Relaxed point defects in SiSe2 (P42/nmc)

Each is one defect in a periodic cell, named by the atoms that it adds and removes. Nearby atoms may have rearranged, and its site needn't be the most stable one. Unless it was free, the lattice is the bulk crystal's, which may come from another functional.

One Se vacancy (Se31Si16, charge -2), loosely relaxed in r2SCAN+rVV10:
47
Lattice="7.2723 7.2723 0 -7.2723 7.2723 0 0 0 11.5179" pbc="T T T"
Se 1.874 5.41 0.046
Se -1.905 9.215 0.042
Se -1.887 5.448 0.071
Se 1.984 9.184 0.075
Se -5.433 8.758 0.414
Se 5.538 8.819 0.415
Si 0.023 12.865 0.825
Si 0.028 9.232 1.259
Si 0.004 5.554 1.416
Si 0.04 0.582 1.712
Se 0.017 11.191 2.455
Se 0.003 3.887 2.735
Se 0.01 7.505 2.721
Se -3.662 10.867 3.029
Se 3.643 10.871 3.025
Se -3.76 7.247 3.113
Se 3.751 7.243 3.105
Si -3.657 5.394 4.476
Si 3.602 5.394 4.475
Si -3.679 9.108 4.5
Si 3.656 9.108 4.49
Se -1.699 1.782 5.727
Se 5.508 5.543 5.704
Se -1.763 5.58 5.711
Se 1.689 5.555 5.696
Se -1.743 9.036 5.725
Se 1.674 12.784 5.662
Se 1.709 1.744 5.782
Se 1.749 8.997 5.76
Si -1.872 3.689 6.956
Si 1.804 3.686 6.969
Si -1.884 10.938 6.969
Si 1.807 10.932 6.963
Se -3.668 3.738 8.409
Se 3.586 3.739 8.422
Se -0.045 3.763 8.358
Se -0.041 10.984 8.357
Se 0.029 0.177 8.828
Se -3.563 7.407 8.863
Se 0.043 7.384 8.892
Se 3.641 7.418 8.875
Si -5.422 7.265 10.28
Si -1.785 7.31 10.32
Si 1.853 7.297 10.327
Si 5.486 7.299 10.303
Se 1.901 12.416 11.087
Se -1.914 12.477 11.167

One Se vacancy (Se31Si16, charge -1, atomic moments summing to 0.5 μB), loosely relaxed in r2SCAN+rVV10:
47
Lattice="7.2723 7.2723 0 -7.2723 7.2723 0 0 0 11.5179" pbc="T T T"
Se 1.906 5.359 0.034
Se -1.892 5.402 0.061
Se -1.891 9.204 0.054
Se 1.984 9.172 0.084
Se -5.376 8.902 0.276
Se 5.493 8.953 0.263
Si 0.03 12.913 1.012
Si 0.035 9.166 1.279
Si 0.017 5.442 1.359
Si 0.045 0.897 1.467
Se 0.014 11.126 2.548
Se 0.003 3.678 2.683
Se 0.015 7.373 2.727
Se -3.636 10.889 3.021
Se 3.625 10.886 3.031
Se -3.821 7.261 3.109
Se 3.808 7.266 3.116
Si -3.685 5.406 4.482
Si 3.622 5.405 4.476
Si -3.691 9.126 4.492
Si 3.649 9.124 4.504
Se 5.51 5.541 5.734
Se -1.764 5.58 5.688
Se 1.681 5.56 5.661
Se -1.753 9.027 5.708
Se 1.727 8.992 5.746
Se 1.664 12.793 5.695
Se -1.729 1.781 5.767
Se 1.692 1.761 5.762
Si -1.883 3.705 6.966
Si 1.788 3.697 6.956
Si -1.899 10.918 6.97
Si 1.799 10.918 6.966
Se -3.681 3.727 8.418
Se 3.568 3.714 8.421
Se -0.05 3.763 8.362
Se -0.054 10.949 8.354
Se 0.05 0.131 8.814
Se -3.532 7.388 8.874
Se 0.052 7.355 8.892
Se 3.632 7.393 8.882
Si -5.396 7.26 10.25
Si -1.753 7.291 10.34
Si 1.841 7.276 10.344
Si 5.487 7.286 10.257
Se 1.901 12.51 11.277
Se -1.884 12.559 11.328

One Se vacancy (Se31Si16, charge -3, atomic moments summing to 0.4 μB), loosely relaxed in r2SCAN+rVV10:
47
Lattice="7.2723 7.2723 0 -7.2723 7.2723 0 0 0 11.5179" pbc="T T T"
Se -1.917 9.215 0.015
Se 1.974 9.19 0.041
Se -1.883 5.443 0.066
Se 1.879 5.413 0.051
Se -5.454 8.781 0.389
Se 5.547 8.831 0.384
Si 0.021 12.897 0.818
Si 0.02 9.232 1.232
Si 0.004 5.576 1.416
Si 0.034 0.612 1.717
Se 0.011 11.198 2.421
Se 0.002 3.911 2.733
Se 0.009 7.528 2.714
Se 3.603 3.611 3.06
Se 3.639 10.886 3.05
Se 3.736 7.245 3.171
Se -3.77 7.254 3.177
Si -3.664 5.385 4.46
Si 3.611 5.386 4.467
Si -3.683 9.133 4.489
Si 3.663 9.131 4.476
Se -1.703 1.772 5.744
Se 5.507 5.545 5.731
Se -1.774 5.581 5.726
Se 1.716 5.571 5.735
Se -1.755 9.021 5.743
Se 1.692 12.8 5.703
Se 1.711 1.743 5.795
Se 1.757 8.996 5.764
Si -1.883 3.683 6.944
Si 1.832 3.681 6.962
Si -1.883 10.928 6.959
Si 1.828 10.925 6.953
Se -0.036 3.74 8.33
Se -0.029 10.963 8.341
Se -3.66 3.711 8.422
Se 3.603 3.708 8.437
Se 0.027 0.145 8.807
Se -3.564 7.375 8.861
Se 0.036 7.369 8.867
Se 3.629 7.385 8.872
Si -5.43 7.268 10.273
Si -1.777 7.299 10.31
Si 1.833 7.288 10.316
Si 5.488 7.295 10.286
Se 1.907 12.429 11.108
Se -1.912 12.478 11.17

One Si vacancy (Se32Si15, charge -4), loosely relaxed in r2SCAN+rVV10:
47
Lattice="7.2723 7.2723 0 -7.2723 7.2723 0 0 0 11.5179" pbc="T T T"
Se -5.365 5.618 0.086
Se 5.415 5.587 0.076
Se -1.866 5.55 0.166
Se 1.917 5.572 0.177
Si -0.001 9.33 1.012
Si 0.019 13.135 1.389
Si 0.022 5.719 1.475
Se 0.016 11.07 2.467
Se 0.015 7.722 2.604
Se 0.008 0.118 2.894
Se 0.027 4.11 2.852
Se -3.712 10.732 3.048
Se 3.728 10.745 3.044
Se -3.594 7.113 3.143
Se 3.576 7.114 3.133
Si -3.611 5.261 4.51
Si 3.602 5.258 4.504
Si -3.666 8.968 4.518
Si 3.65 8.971 4.504
Se -1.69 12.641 5.638
Se -1.732 8.903 5.723
Se 1.711 8.909 5.71
Se 1.713 12.658 5.693
Se -5.574 8.894 5.769
Se 5.547 8.886 5.761
Se -1.783 5.411 5.865
Se 1.786 5.413 5.88
Si -1.889 10.805 6.974
Si 1.843 10.793 6.985
Si -1.877 3.484 7.06
Si 1.842 3.483 7.079
Se -0.028 10.802 8.341
Se -0.031 3.436 8.467
Se -3.619 10.676 8.505
Se 3.576 10.693 8.491
Se -3.59 7.058 8.849
Se 3.625 7.066 8.848
Se 0.015 14.391 8.773
Se 0.017 7.176 8.863
Si -1.829 7.304 10.274
Si 1.854 7.312 10.27
Si -5.471 7.487 10.261
Si 5.491 7.473 10.275
Se -1.853 2.116 11.229
Se 1.848 2.159 11.165
Se 1.949 9.349 11.317
Se -1.981 9.32 11.359

One Si vacancy (Se32Si15, charge -3, atomic moments summing to 0.6 μB), loosely relaxed in r2SCAN+rVV10:
47
Lattice="7.2723 7.2723 0 -7.2723 7.2723 0 0 0 11.5179" pbc="T T T"
Se -5.377 5.549 0.094
Se -1.877 5.546 0.134
Se 5.426 5.544 0.084
Se 1.924 5.557 0.137
Si 0.005 9.292 1.07
Si 0.024 5.663 1.438
Si 0.021 13.059 1.445
Se 0.006 11.012 2.528
Se 0.02 7.642 2.609
Se 0.025 3.99 2.74
Se -7.263 7.28 2.987
Se -3.707 10.75 3.034
Se 3.705 10.756 3.031
Se -3.582 7.144 3.132
Se 3.579 7.141 3.127
Si -3.631 5.279 4.485
Si 3.612 5.278 4.482
Si -3.658 8.993 4.511
Si 3.646 8.993 4.505
Se -1.7 12.659 5.643
Se 1.685 12.655 5.657
Se 1.758 5.431 5.805
Se -1.783 5.452 5.807
Se -5.559 8.894 5.775
Se -1.743 8.925 5.753
Se 1.741 8.91 5.766
Se 5.555 8.914 5.751
Si -1.871 3.533 7.014
Si 1.834 3.521 7.027
Si -1.883 10.832 6.989
Si 1.845 10.825 6.995
Se -0.027 3.5 8.409
Se -0.023 10.825 8.362
Se -3.65 10.811 8.486
Se 3.607 10.832 8.48
Se 0.03 14.377 8.718
Se 0.015 7.163 8.831
Se -3.637 7.185 8.892
Se 3.675 7.19 8.898
Si -1.809 7.316 10.27
Si 1.832 7.32 10.268
Si -5.537 7.392 10.278
Si 5.579 7.388 10.268
Se -1.506 2.042 11.308
Se -1.927 9.333 11.337
Se 1.918 9.351 11.308
Se 1.46 2.016 11.353

One Si vacancy (Se32Si15, charge -5, atomic moments summing to 0.4 μB), relaxed in r2SCAN+rVV10:
47
Lattice="7.2723 7.2723 0 -7.2723 7.2723 0 0 0 11.5179" pbc="T T T"
Se -5.382 5.565 0.033
Se 5.422 5.555 0.034
Se -1.871 5.538 0.145
Se 1.915 5.553 0.152
Si -0.006 9.279 1.024
Si 0.019 13.066 1.373
Si 0.02 5.68 1.455
Se 0.004 11.022 2.468
Se 0.012 7.663 2.612
Se 0.023 4.033 2.783
Se 0.018 0.019 2.897
Se -3.714 10.744 3.072
Se 3.689 10.77 3.066
Se -3.595 7.144 3.186
Se 3.584 7.139 3.176
Si -3.616 5.274 4.48
Si 3.602 5.265 4.468
Si -3.656 9.001 4.502
Si 3.651 9.008 4.48
Se -1.735 8.917 5.746
Se 1.74 8.909 5.744
Se -1.716 12.662 5.656
Se 1.723 12.675 5.703
Se -1.785 5.442 5.846
Se -5.541 8.881 5.799
Se 5.552 8.903 5.753
Se 1.78 5.427 5.852
Si -1.87 3.51 7.02
Si 1.847 3.504 7.042
Si -1.884 10.823 6.97
Si 1.858 10.811 6.976
Se -0.014 10.838 8.35
Se -0.024 3.506 8.432
Se -3.628 10.724 8.491
Se 3.602 10.734 8.478
Se -3.599 7.081 8.842
Se 3.627 7.089 8.843
Se 0.007 14.438 8.783
Se 0.012 7.238 8.866
Si -1.841 7.308 10.272
Si 1.86 7.313 10.269
Si -5.474 7.478 10.275
Si 5.488 7.475 10.288
Se -1.873 2.074 11.314
Se 1.853 2.095 11.27
Se -1.993 9.298 11.385
Se 1.957 9.32 11.351

One interstitial Se atom (Se33Si16, charge -2), loosely relaxed in r2SCAN+rVV10:
49
Lattice="7.2723 7.2723 0 -7.2723 7.2723 0 0 0 11.5179" pbc="T T T"
Se 1.897 1.998 0.135
Se -1.888 8.965 0.069
Se 1.988 8.869 0.178
Se 5.41 8.935 0.333
Si 0.19 11.965 0.558
Si 0 5.312 1.151
Se -6.118 6.584 1.271
Si 0.012 8.747 1.282
Si 0.114 1.592 1.592
Se 0.064 10.671 2.45
Se -0.022 3.677 2.658
Se -0.043 6.996 2.696
Se -3.667 3.949 3.042
Se 3.644 3.916 3.048
Se -3.607 7.509 3.148
Se 3.504 7.468 3.127
Se -0.23 0.379 3.468
Si 3.704 9.374 4.443
Si 3.602 5.667 4.543
Si -3.649 9.378 4.467
Si -3.656 5.682 4.562
Se -1.536 2.037 5.448
Se -1.69 9.264 5.607
Se 1.752 1.935 5.732
Se 1.806 9.182 5.692
Se -5.598 5.699 5.779
Se 1.693 5.706 5.802
Se 5.485 5.789 5.818
Se -1.792 5.857 5.858
Si -1.895 3.808 6.872
Si -1.886 11.086 6.931
Si 1.837 3.79 7.014
Si 1.841 11.055 6.987
Se -0.059 3.716 8.314
Se -0.068 11.019 8.318
Se -3.625 3.631 8.393
Se 3.636 3.702 8.446
Se 0.048 7.337 8.798
Se -7.192 7.324 9.027
Se -3.67 7.303 8.983
Se 3.734 7.321 8.951
Si -1.784 7.155 10.223
Si 1.839 7.16 10.249
Si 5.551 7.192 10.42
Si -5.449 7.032 10.597
Se 1.947 11.812 10.621
Se 1.876 5.188 11.347
Se -1.907 5.216 11.4
Se -1.949 12.379 11.371

One interstitial Si atom (Se32Si17, charge +4), relaxed in r2SCAN+rVV10:
49
Lattice="7.2723 7.2723 0 -7.2723 7.2723 0 0 0 11.5179" pbc="T T T"
Se -1.917 9.203 0.043
Se 1.894 9.227 0.012
Se -1.852 5.395 0.132
Se 1.978 5.378 0.082
Se 5.398 5.428 0.14
Se 1.811 1.958 0.252
Se -5.195 5.467 0.351
Si -0.348 1.898 1.141
Si 0.084 5.59 1.306
Si 0.004 9.118 1.274
Si 0.041 12.749 1.336
Se -0.093 3.598 2.713
Se -0.003 10.931 2.745
Se -0.173 0.19 2.758
Se 0.028 7.348 2.791
Si -5.449 9.08 2.87
Se 3.615 10.824 2.945
Se 3.649 7.243 2.997
Se -3.532 7.307 3.03
Se -3.452 10.711 2.989
Si -3.712 5.309 4.431
Si 3.604 5.424 4.403
Si 3.639 9.058 4.466
Si -3.281 9.005 4.605
Se 1.565 5.431 5.382
Se -5.44 8.945 5.491
Se -1.775 5.507 5.601
Se -1.752 12.746 5.601
Se 1.747 8.948 5.726
Se 5.559 8.969 5.699
Se 1.666 12.798 5.653
Se -1.529 8.908 5.928
Si 1.756 3.667 6.798
Si -1.917 3.622 6.897
Si 1.806 10.888 6.93
Si -1.85 10.926 6.974
Se -0.028 3.613 8.223
Se 3.496 3.605 8.274
Se 3.592 10.943 8.376
Se -0.03 10.988 8.369
Se 0.053 7.232 8.878
Se 3.674 7.193 8.884
Se -7.128 7.302 8.99
Se -3.602 7.296 9.033
Si 1.839 7.288 10.324
Si 5.49 7.25 10.287
Si -1.712 7.282 10.358
Si -5.384 7.238 10.461
Se 5.167 9.262 11.343

One interstitial Si atom (Se32Si17, charge +2), loosely relaxed in r2SCAN+rVV10:
49
Lattice="7.2723 7.2723 0 -7.2723 7.2723 0 0 0 11.5179" pbc="T T T"
Se -1.843 5.581 0.023
Se 5.438 5.558 0.034
Se 2.016 5.691 0.106
Se -5.156 5.909 0.204
Si -0.123 2.223 1.015
Si -0.008 9.346 1.142
Si 0.06 5.823 1.248
Si 0.026 13.014 1.248
Si -4.616 8.067 1.604
Se 0.245 0.442 2.561
Se -0.004 3.914 2.552
Se 0.041 11.18 2.592
Se 0.085 7.638 2.672
Se -3.597 10.534 3.086
Se 3.754 7.059 3.176
Se 3.622 10.562 3.157
Se -3.371 6.923 3.393
Si 3.639 5.177 4.494
Si -3.649 5 4.672
Si 3.662 8.832 4.669
Si -3.556 8.895 4.711
Se 1.658 5.307 5.595
Se 1.655 12.549 5.729
Se -1.72 12.626 5.687
Se -1.724 5.309 5.803
Se 1.766 8.745 5.94
Se -5.506 8.781 5.877
Se 5.593 8.819 5.888
Se -1.619 8.859 5.872
Si 1.812 3.517 6.992
Si -1.831 10.804 7.038
Si -1.849 3.463 7.101
Si 1.807 10.722 7.083
Se 0.013 3.595 8.447
Se 3.605 3.669 8.431
Se -0.036 10.858 8.467
Se 3.6 10.885 8.524
Se -0.014 14.484 8.732
Se -3.574 7.336 8.754
Se 0.057 7.283 8.784
Se 3.654 7.315 8.825
Si -5.465 7.518 10.032
Si -1.751 7.417 10.198
Si 5.468 7.406 10.207
Si 1.83 7.484 10.24
Se 1.713 2.32 11.089
Se 1.847 9.5 11.35
Se -1.956 9.345 11.416
Se 5.2 9.315 11.445

One interstitial Si atom (Se32Si17, charge +3, atomic moments summing to 0.6 μB), loosely relaxed in r2SCAN+rVV10:
49
Lattice="7.2723 7.2723 0 -7.2723 7.2723 0 0 0 11.5179" pbc="T T T"
Se 5.369 5.398 0.044
Se -1.975 9.192 0.036
Se 1.777 1.959 0.124
Se -1.881 5.389 0.079
Se 1.96 5.412 0.055
Se -5.264 5.453 0.186
Si -0.319 1.882 1.119
Si -0.023 9.111 1.229
Si 0.01 12.744 1.244
Si 0.05 5.6 1.25
Se -0.098 3.63 2.652
Se 0.031 7.35 2.734
Se 7.122 7.404 2.698
Se 0.009 10.944 2.659
Si -5.45 9.085 2.869
Se -3.479 10.771 3.043
Se 3.612 10.824 3.005
Se 3.633 7.23 3.081
Se -3.529 7.273 3.088
Si -3.677 5.302 4.487
Si 3.634 5.431 4.496
Si 3.665 9.062 4.511
Si -3.311 9.022 4.622
Se 1.637 5.45 5.556
Se -5.407 8.944 5.617
Se -1.656 1.71 5.704
Se -1.747 5.514 5.66
Se -1.725 12.778 5.696
Se 1.685 12.762 5.683
Se 1.799 8.923 5.799
Se -1.502 8.954 5.872
Si -1.853 3.615 6.937
Si 1.821 3.647 6.913
Si -1.81 10.923 7.021
Si 1.857 10.873 6.977
Se 0.009 3.62 8.307
Se 3.58 3.603 8.373
Se -3.62 3.657 8.416
Se 0.021 10.942 8.406
Se -0.009 7.244 8.842
Se 3.624 7.232 8.852
Se -7.208 7.3 8.887
Se -3.638 7.283 8.951
Si 5.454 7.254 10.238
Si -5.448 7.256 10.347
Si -1.776 7.287 10.32
Si 1.787 7.301 10.28
Se 5.144 9.222 11.387
Se 1.844 9.252 11.46

One interstitial Si atom (Se32Si17, charge +1, atomic moments summing to 0.5 μB), relaxed in r2SCAN+rVV10:
49
Lattice="7.2723 7.2723 0 -7.2723 7.2723 0 0 0 11.5179" pbc="T T T"
Se -1.889 5.514 0.004
Se 1.949 5.586 0.049
Se 5.415 5.475 0.111
Se -5.213 5.859 0.286
Si -0.113 2.226 1.038
Si -0.039 9.197 1.141
Si 0.017 5.756 1.229
Si -0.007 12.887 1.412
Si -4.798 8.084 1.625
Se 0.021 3.908 2.541
Se 0.23 0.518 2.566
Se 0.042 10.949 2.593
Se 0.071 7.511 2.658
Se -3.642 10.702 3.053
Se 3.666 10.717 3.146
Se 3.791 7.15 3.151
Se -3.391 7.033 3.346
Si 3.68 5.279 4.492
Si 3.693 8.949 4.61
Si -3.576 9.024 4.624
Si -3.584 5.13 4.689
Se 1.748 5.42 5.697
Se -1.662 12.688 5.689
Se -1.657 5.383 5.829
Se -5.5 8.891 5.827
Se -1.648 8.92 5.81
Se 1.776 8.856 5.847
Se 5.614 8.883 5.833
Se 1.739 12.66 5.796
Si 1.883 3.567 7.013
Si -1.785 10.846 7.015
Si -1.795 3.503 7.082
Si 1.872 10.776 7.063
Se 0.067 3.548 8.447
Se 0.023 10.829 8.439
Se -3.589 10.925 8.449
Se 3.661 10.863 8.512
Se 0.003 7.224 8.747
Se -3.643 7.265 8.767
Se -0.08 14.41 8.783
Se 3.654 7.254 8.865
Si -5.516 7.422 10.085
Si -1.796 7.349 10.186
Si 1.779 7.395 10.21
Si 5.444 7.327 10.302
Se 1.678 2.27 11.035
Se 1.81 9.384 11.332
Se -1.972 9.264 11.411
Se 5.195 9.292 11.464

Si in place of one Se atom (Se31Si17, charge -2), loosely relaxed in r2SCAN+rVV10:
48
Lattice="7.2723 7.2723 0 -7.2723 7.2723 0 0 0 11.5179" pbc="T T T"
Se 2.063 5.398 0.116
Se 2.066 9.142 0.119
Se -1.661 1.851 0.232
Se -1.664 12.688 0.226
Si 0.092 5.486 1.276
Si 0.094 9.057 1.277
Si 0.346 1.692 1.39
Si 0.343 12.847 1.383
Se 0.063 3.678 2.631
Se 0.061 10.865 2.632
Se -0.098 7.272 2.711
Se 3.592 3.826 2.976
Si -6.75 7.265 3.005
Se 3.588 10.729 2.979
Se -4.252 7.257 3.129
Se 3.683 7.276 3.14
Si -3.933 5.221 4.344
Si -3.92 9.328 4.336
Si 3.545 5.465 4.489
Si 3.546 9.083 4.488
Se -2.001 5.534 5.576
Se -1.992 9.018 5.577
Se 1.528 1.836 5.7
Se 1.592 5.604 5.686
Se 1.596 8.941 5.689
Se 1.518 12.709 5.709
Se 5.423 5.538 5.765
Se 5.428 9.011 5.762
Si -2.07 3.682 6.888
Si 1.659 3.709 6.928
Si 1.656 10.835 6.936
Si -2.07 10.865 6.889
Se -0.228 3.728 8.296
Se -0.227 10.823 8.304
Se 3.433 3.644 8.389
Se 3.436 10.901 8.391
Se 0.273 7.273 8.848
Se -7.086 7.277 8.915
Se -3.425 7.273 8.877
Se 3.891 7.273 9.038
Si -5.257 7.271 10.334
Si -1.58 7.271 10.259
Si 1.997 7.271 10.363
Si 5.722 7.271 10.457
Se -5.162 5.288 11.437
Se -5.157 9.249 11.447
Se -1.747 5.355 11.454
Se -1.745 9.187 11.455

Si in place of one Se atom (Se31Si17, charge -1, atomic moments summing to 0.4 μB), loosely relaxed in r2SCAN+rVV10:
48
Lattice="7.2723 7.2723 0 -7.2723 7.2723 0 0 0 11.5179" pbc="T T T"
Se 2.073 5.397 0.118
Se 2.075 9.143 0.121
Se -1.674 1.852 0.203
Se -1.677 12.691 0.201
Si 0.096 5.486 1.261
Si 0.097 9.054 1.262
Si 0.316 1.746 1.377
Si 0.314 12.795 1.374
Se 0.052 3.686 2.647
Se 0.051 10.856 2.646
Se -0.098 7.27 2.71
Se 3.598 3.741 2.994
Si -6.786 7.268 2.995
Se 3.597 10.808 2.994
Se -4.225 7.266 3.089
Se 3.692 7.275 3.113
Si -3.902 5.287 4.398
Si -3.896 9.261 4.396
Si 3.544 5.457 4.469
Si 3.545 9.091 4.469
Se -1.974 5.556 5.624
Se -1.969 8.992 5.624
Se 1.516 1.82 5.705
Se 1.591 5.592 5.668
Se 1.594 8.952 5.671
Se 1.511 12.724 5.707
Se 5.42 5.53 5.754
Se 5.423 9.018 5.752
Si -2.067 3.673 6.909
Si 1.646 3.71 6.933
Si 1.646 10.835 6.936
Si -2.067 10.874 6.909
Se -0.23 3.716 8.305
Se -0.23 10.831 8.307
Se 3.421 3.647 8.397
Se 3.422 10.899 8.398
Se 0.282 7.273 8.845
Se -7.068 7.275 8.904
Se -3.427 7.273 8.876
Se 3.892 7.272 9.014
Si -5.248 7.272 10.335
Si -1.577 7.272 10.25
Si 2.012 7.271 10.358
Si 5.722 7.272 10.425
Se -5.165 5.289 11.449
Se -1.747 5.355 11.45
Se -1.745 9.188 11.45
Se -5.161 9.251 11.455
